Relaxed surfaces of IrSeI (F-43m)

Miller indices refer to the conventional cell with roughly a = 11.1 Å. A slab's termination, or an adsorbate's site, needn't be the most stable one. Unless it was free, the lattice is the bulk crystal's, which may come from another functional.

A (100) slab (8 I, 8 Ir and 8 Se atoms), relaxed in r2SCAN+rVV10:
24
Lattice="7.5573 0 0 0 7.5573 0 0 0 22.4031" pbc="T T F"
I 0 1.974 6.861
I 0 5.583 6.861
Ir 1.97 3.779 7.198
Ir 5.588 3.779 7.198
Se 3.779 2.142 7.298
Se 3.779 5.415 7.298
Se 2.149 3.779 9.577
Se 5.408 3.779 9.577
Ir 3.779 2 9.779
Ir 3.779 5.557 9.779
I 1.905 0 9.901
I 5.652 0 9.901
I 3.779 1.873 12.502
I 3.779 5.684 12.502
Ir 1.779 0 12.624
Ir 5.779 0 12.624
Se 0 1.63 12.826
Se 0 5.928 12.826
Se 1.636 0 15.105
Se 5.921 0 15.105
Ir 0 1.809 15.206
Ir 0 5.748 15.206
I 1.804 3.779 15.542
I 5.753 3.779 15.542

A (100) slab (12 I, 12 Ir and 12 Se atoms), relaxed in r2SCAN+rVV10 with the first 12 atoms held:
36
Lattice="7.5573 0 0 0 7.5573 0 0 0 27.7469" pbc="T T F"
I 3.779 1.842 12.504
I 3.779 5.716 12.504
Ir 1.802 0 12.599
Ir 5.755 0 12.599
Se 0 1.633 12.719
Se 0 5.924 12.719
Se 1.633 0 15.028
Se 5.924 0 15.028
Ir 0 1.802 15.148
Ir 0 5.755 15.148
I 1.842 3.779 15.243
I 5.716 3.779 15.243
I 0 1.977 6.831
I 0 5.581 6.831
Ir 1.971 3.779 7.185
Ir 5.587 3.779 7.185
Se 3.779 2.144 7.29
Se 3.779 5.413 7.29
Se 2.148 3.779 9.568
Se 5.409 3.779 9.568
Ir 3.779 2.001 9.768
Ir 3.779 5.556 9.768
I 1.906 0 9.856
I 5.651 0 9.856
I 0 1.906 17.891
I 0 5.651 17.891
Ir 2.001 3.779 17.979
Ir 5.556 3.779 17.979
Se 3.779 2.148 18.179
Se 3.779 5.409 18.179
Se 2.144 3.779 20.456
Se 5.413 3.779 20.456
Ir 3.779 1.971 20.562
Ir 3.779 5.587 20.562
I 1.977 0 20.916
I 5.581 0 20.916
